Relaxed structures from a DFT study of C2H6 adsorbed on bare α-Al2O3(0001)

They can include metastable forms and reference structures, such as a clean host or a free molecule. Learned potentials proposed many of the starting structures, and made any amorphous part.

A slab (Al56C2H6O84), relaxed in r2SCAN+rVV10 with the first 35 atoms held:
148
Lattice="12.5758 0 0 -6.2879 10.891 0 0 0 28" pbc="T T F"
Al 0.001 0 5
Al 8.085 1.556 5
Al 3.594 3.112 5
Al -0.897 4.668 5
Al 7.187 6.224 5
Al 2.696 7.78 5
Al -1.796 9.335 5
O 11.002 0.59 5.137
O 1.299 1.069 5.137
O 3.871 1.453 5.137
O 6.511 2.146 5.137
O 9.383 2.625 5.137
O -0.621 3.009 5.137
O 2.019 3.702 5.137
O 4.892 4.181 5.137
O 7.464 4.565 5.137
O -2.472 5.258 5.137
O 0.401 5.737 5.137
O 2.972 6.121 5.137
O 5.612 6.814 5.137
O -4.091 7.293 5.137
O -1.519 7.677 5.137
O 1.121 8.369 5.137
O 3.994 8.848 5.137
O 6.565 9.233 5.137
O -3.37 9.925 5.137
O -0.498 10.404 5.137
O 2.074 10.789 5.137
Al 5.391 1.038 6.002
Al 0.899 2.594 6.002
Al 8.984 4.149 6.002
Al 4.492 5.705 6.002
Al 0.001 7.261 6.002
Al -4.49 8.817 6.002
Al 3.594 10.373 6.002
Al 2.695 0.52 6.284
Al 10.781 2.075 6.284
Al 6.289 3.631 6.283
Al 1.797 5.186 6.284
Al -2.694 6.742 6.284
Al 5.391 8.299 6.284
Al 0.899 9.854 6.283
O 4.278 0.061 7.282
O 6.792 0.561 7.283
O 9.594 0.934 7.282
O -0.216 1.618 7.279
O 2.301 2.116 7.279
O 5.103 2.491 7.282
O 7.869 3.173 7.283
O 10.381 3.674 7.278
O 0.611 4.047 7.279
O 3.382 4.733 7.278
O 5.895 5.229 7.282
O 8.695 5.602 7.282
O -1.113 6.285 7.282
O 1.403 6.785 7.283
O 4.204 7.158 7.283
O 6.972 7.84 7.282
O -3.088 8.339 7.283
O -0.287 8.713 7.283
O 2.481 9.397 7.282
O 4.997 9.896 7.283
O -4.777 10.265 7.278
Al 0.006 0.003 8.174
Al 8.086 1.557 8.178
Al 3.59 3.115 8.172
Al -0.898 4.663 8.175
Al 7.187 6.223 8.178
Al 2.696 7.78 8.178
Al -1.796 9.335 8.178
Al 5.39 1.039 8.579
Al 0.899 2.594 8.6
Al 8.984 4.149 8.582
Al 4.493 5.705 8.581
Al 0.001 7.258 8.582
Al -4.491 8.816 8.581
Al 3.597 10.374 8.581
O 8.377 0.103 9.481
O 11.175 0.477 9.48
O 1.114 0.961 9.46
O 3.884 1.659 9.476
O 6.682 2.031 9.482
O 9.199 2.534 9.482
O -0.621 3.223 9.463
O 2.205 3.597 9.461
O 4.708 4.093 9.482
O 7.476 4.771 9.48
O -2.303 5.144 9.481
O 0.216 5.644 9.479
O 2.987 6.325 9.484
O 5.784 6.699 9.481
O 8.3 7.201 9.481
O -1.506 7.883 9.481
O 1.293 8.254 9.481
O 3.809 8.757 9.481
O 6.581 9.436 9.483
O -3.2 9.811 9.482
O -0.683 10.315 9.483
Al 2.686 0.528 10.468
Al 10.794 2.079 10.476
Al 6.286 3.63 10.478
Al 1.792 5.173 10.475
Al -2.692 6.739 10.477
Al 5.392 8.301 10.478
Al 0.9 9.854 10.478
Al 3.581 3.11 10.75
Al 0.007 0.014 10.755
Al 8.091 1.557 10.76
Al -0.89 4.657 10.755
Al 7.187 6.223 10.76
Al 2.695 7.775 10.76
Al -1.798 9.338 10.761
O 6.969 0.448 11.623
O 9.612 1.143 11.624
O -0.382 1.54 11.613
O 2.455 2.006 11.596
O 5.105 2.697 11.621
O 7.684 3.08 11.624
O -2.013 3.558 11.63
O 0.625 4.235 11.614
O 3.189 4.628 11.635
O 6.067 5.114 11.624
O 8.707 5.808 11.624
O -1.295 6.185 11.621
O 1.575 6.665 11.624
O 4.216 7.365 11.624
O 6.786 7.747 11.624
O -2.915 8.226 11.624
O -0.277 8.92 11.623
O 2.296 9.302 11.623
O 5.175 9.789 11.623
O -4.767 10.481 11.631
O -2.202 10.864 11.626
Al 5.392 1.038 11.728
Al 8.985 4.149 11.74
Al 4.489 5.702 11.73
Al 0 7.259 11.739
Al -4.492 8.818 11.731
Al 3.596 10.372 11.735
Al 0.904 2.596 11.964
H 1.766 3.297 13.799
H 2.567 0.878 13.903
H 0.346 2.111 13.883
C 1.246 2.522 14.384
C 2.194 1.4 14.784
H 0.825 3.064 15.232
H 3.045 1.803 15.334
H 1.688 0.678 15.427

A slab (Al56C2H6O84), relaxed in r2SCAN+rVV10 with the first 35 atoms held:
148
Lattice="12.5758 0 0 -6.2879 10.891 0 0 0 28" pbc="T T F"
Al 0.001 0 5
Al 8.085 1.556 5
Al 3.594 3.112 5
Al -0.897 4.668 5
Al 7.187 6.224 5
Al 2.696 7.78 5
Al -1.796 9.335 5
O 11.002 0.59 5.137
O 1.299 1.069 5.137
O 3.871 1.453 5.137
O 6.511 2.146 5.137
O 9.383 2.625 5.137
O -0.621 3.009 5.137
O 2.019 3.702 5.137
O 4.892 4.181 5.137
O 7.464 4.565 5.137
O -2.472 5.258 5.137
O 0.401 5.737 5.137
O 2.972 6.121 5.137
O 5.612 6.814 5.137
O -4.091 7.293 5.137
O -1.519 7.677 5.137
O 1.121 8.369 5.137
O 3.994 8.848 5.137
O 6.565 9.233 5.137
O -3.37 9.925 5.137
O -0.498 10.404 5.137
O 2.074 10.789 5.137
Al 5.391 1.038 6.002
Al 0.899 2.594 6.002
Al 8.984 4.149 6.002
Al 4.492 5.705 6.002
Al 0.001 7.261 6.002
Al -4.49 8.817 6.002
Al 3.594 10.373 6.002
Al 2.695 0.52 6.284
Al 10.781 2.075 6.284
Al 6.289 3.631 6.284
Al 1.797 5.186 6.284
Al -2.694 6.742 6.284
Al 5.391 8.299 6.284
Al 0.899 9.854 6.283
O 4.278 0.061 7.282
O 6.792 0.561 7.283
O 9.593 0.934 7.282
O -0.216 1.618 7.279
O 2.301 2.116 7.279
O 5.102 2.491 7.282
O 7.869 3.174 7.283
O 10.381 3.674 7.278
O 0.611 4.047 7.279
O 3.382 4.733 7.278
O 5.894 5.229 7.282
O 8.694 5.602 7.282
O -1.113 6.285 7.282
O 1.403 6.785 7.283
O 4.204 7.158 7.283
O 6.972 7.84 7.282
O -3.088 8.339 7.283
O -0.287 8.713 7.283
O 2.48 9.397 7.282
O 4.997 9.896 7.283
O -4.777 10.265 7.278
Al 0.005 0.003 8.174
Al 8.086 1.557 8.178
Al 3.59 3.115 8.173
Al -0.898 4.663 8.175
Al 7.187 6.223 8.178
Al 2.696 7.78 8.178
Al -1.796 9.335 8.178
Al 5.389 1.039 8.58
Al 0.899 2.594 8.6
Al 8.983 4.15 8.582
Al 4.492 5.705 8.581
Al 0.001 7.258 8.581
Al -4.491 8.816 8.581
Al 3.597 10.374 8.581
O 8.376 0.104 9.481
O 11.175 0.477 9.48
O 1.113 0.961 9.46
O 3.884 1.659 9.476
O 6.681 2.031 9.482
O 9.199 2.534 9.482
O -0.621 3.223 9.463
O 2.204 3.596 9.461
O 4.708 4.093 9.483
O 7.476 4.771 9.48
O -2.303 5.144 9.481
O 0.216 5.644 9.479
O 2.987 6.325 9.484
O 5.784 6.699 9.481
O 8.3 7.201 9.481
O -1.506 7.883 9.481
O 1.293 8.254 9.481
O 3.809 8.758 9.481
O 6.58 9.436 9.483
O -3.2 9.811 9.482
O -0.684 10.315 9.483
Al 2.685 0.528 10.469
Al 10.794 2.079 10.475
Al 6.286 3.63 10.478
Al 1.792 5.173 10.475
Al -2.692 6.739 10.477
Al 5.392 8.301 10.478
Al 0.9 9.854 10.478
Al 0.006 0.014 10.755
Al 8.091 1.557 10.76
Al 3.58 3.11 10.751
Al -0.89 4.657 10.755
Al 7.186 6.223 10.76
Al 2.694 7.775 10.76
Al -1.799 9.338 10.761
O 6.968 0.448 11.623
O 9.612 1.143 11.624
O -0.383 1.54 11.612
O 2.454 2.007 11.599
O 5.104 2.697 11.622
O 7.684 3.08 11.624
O -2.013 3.558 11.63
O 0.625 4.236 11.613
O 3.188 4.629 11.635
O 6.067 5.114 11.624
O 8.706 5.809 11.624
O -1.296 6.185 11.621
O 1.575 6.665 11.624
O 4.215 7.365 11.624
O 6.785 7.747 11.624
O -2.915 8.226 11.624
O -0.277 8.92 11.623
O 2.296 9.302 11.623
O 5.175 9.79 11.623
O -4.768 10.481 11.631
O -2.202 10.864 11.626
Al 5.391 1.038 11.729
Al 8.985 4.149 11.739
Al 4.489 5.703 11.73
Al 0 7.259 11.739
Al -4.492 8.818 11.731
Al 3.596 10.372 11.735
Al 0.903 2.597 11.964
H 1.746 3.299 13.804
H 2.518 0.871 13.922
H 0.31 2.134 13.879
C 1.211 2.531 14.386
C 2.139 1.398 14.799
H 0.791 3.083 15.229
H 1.616 0.683 15.434
H 2.989 1.79 15.359

A slab (Al56C2H6O84), relaxed in r2SCAN+rVV10 with the first 35 atoms held:
148
Lattice="12.5758 0 0 -6.2879 10.891 0 0 0 28" pbc="T T F"
Al 0.001 0 5
Al 8.085 1.556 5
Al 3.594 3.112 5
Al -0.897 4.668 5
Al 7.187 6.224 5
Al 2.696 7.78 5
Al -1.796 9.335 5
O 11.002 0.59 5.137
O 1.299 1.069 5.137
O 3.871 1.453 5.137
O 6.511 2.146 5.137
O 9.383 2.625 5.137
O -0.621 3.009 5.137
O 2.019 3.702 5.137
O 4.892 4.181 5.137
O 7.464 4.565 5.137
O -2.472 5.258 5.137
O 0.401 5.737 5.137
O 2.972 6.121 5.137
O 5.612 6.814 5.137
O -4.091 7.293 5.137
O -1.519 7.677 5.137
O 1.121 8.369 5.137
O 3.994 8.848 5.137
O 6.565 9.233 5.137
O -3.37 9.925 5.137
O -0.498 10.404 5.137
O 2.074 10.789 5.137
Al 5.391 1.038 6.002
Al 0.899 2.594 6.002
Al 8.984 4.149 6.002
Al 4.492 5.705 6.002
Al 0.001 7.261 6.002
Al -4.49 8.817 6.002
Al 3.594 10.373 6.002
Al 2.695 0.52 6.284
Al 10.781 2.075 6.284
Al 6.289 3.631 6.284
Al 1.797 5.186 6.284
Al -2.694 6.742 6.284
Al 5.391 8.299 6.284
Al 0.899 9.854 6.283
O 4.278 0.061 7.282
O 6.792 0.561 7.283
O 9.593 0.934 7.282
O -0.216 1.618 7.279
O 2.301 2.116 7.279
O 5.102 2.491 7.282
O 7.869 3.174 7.283
O 10.381 3.674 7.278
O 0.611 4.047 7.279
O 3.382 4.733 7.278
O 5.894 5.229 7.282
O 8.694 5.602 7.282
O -1.113 6.285 7.282
O 1.403 6.785 7.283
O 4.204 7.158 7.283
O 6.972 7.84 7.282
O -3.088 8.339 7.283
O -0.287 8.713 7.283
O 2.48 9.397 7.282
O 4.997 9.896 7.283
O -4.777 10.265 7.278
Al 0.005 0.003 8.174
Al 8.086 1.557 8.178
Al 3.59 3.115 8.173
Al -0.898 4.663 8.174
Al 7.187 6.223 8.178
Al 2.696 7.78 8.178
Al -1.796 9.335 8.178
Al 5.389 1.039 8.58
Al 0.899 2.594 8.6
Al 8.983 4.149 8.582
Al 4.492 5.705 8.581
Al 0.001 7.258 8.581
Al -4.491 8.816 8.581
Al 3.597 10.374 8.581
O 8.376 0.104 9.481
O 11.175 0.477 9.48
O 1.113 0.961 9.46
O 3.884 1.659 9.476
O 6.681 2.031 9.482
O 9.199 2.534 9.482
O -0.621 3.223 9.463
O 2.204 3.597 9.461
O 4.708 4.093 9.483
O 7.476 4.771 9.48
O -2.303 5.144 9.481
O 0.216 5.644 9.479
O 2.987 6.325 9.484
O 5.784 6.699 9.481
O 8.3 7.201 9.481
O -1.506 7.883 9.48
O 1.293 8.254 9.481
O 3.809 8.758 9.481
O 6.581 9.436 9.483
O -3.2 9.811 9.482
O -0.684 10.315 9.483
Al 2.685 0.528 10.469
Al 10.794 2.079 10.475
Al 6.285 3.63 10.478
Al 1.792 5.173 10.475
Al -2.692 6.739 10.477
Al 5.392 8.301 10.478
Al 0.9 9.854 10.477
Al 0.006 0.014 10.755
Al 8.091 1.557 10.76
Al 3.58 3.11 10.751
Al -0.89 4.657 10.755
Al 7.186 6.223 10.76
Al 2.694 7.775 10.76
Al -1.799 9.338 10.761
O 6.968 0.448 11.623
O 9.612 1.143 11.624
O -0.383 1.54 11.612
O 2.454 2.007 11.599
O 5.104 2.697 11.622
O 7.684 3.08 11.624
O -2.013 3.558 11.63
O 0.624 4.236 11.613
O 3.188 4.629 11.635
O 6.067 5.114 11.624
O 8.706 5.809 11.624
O -1.296 6.185 11.621
O 1.575 6.665 11.624
O 4.215 7.365 11.624
O 6.785 7.746 11.624
O -2.915 8.226 11.624
O -0.277 8.92 11.623
O 2.296 9.302 11.623
O 5.175 9.79 11.623
O -4.768 10.481 11.632
O -2.202 10.864 11.626
Al 5.391 1.038 11.729
Al 8.985 4.149 11.739
Al 4.489 5.703 11.73
Al 0 7.259 11.739
Al -4.492 8.818 11.731
Al 3.596 10.372 11.735
Al 0.903 2.598 11.964
H 1.755 3.298 13.803
H 2.497 0.863 13.924
H 0.304 2.15 13.879
C 1.21 2.538 14.386
C 2.124 1.394 14.8
H 0.796 3.095 15.227
H 1.591 0.685 15.434
H 2.978 1.775 15.361
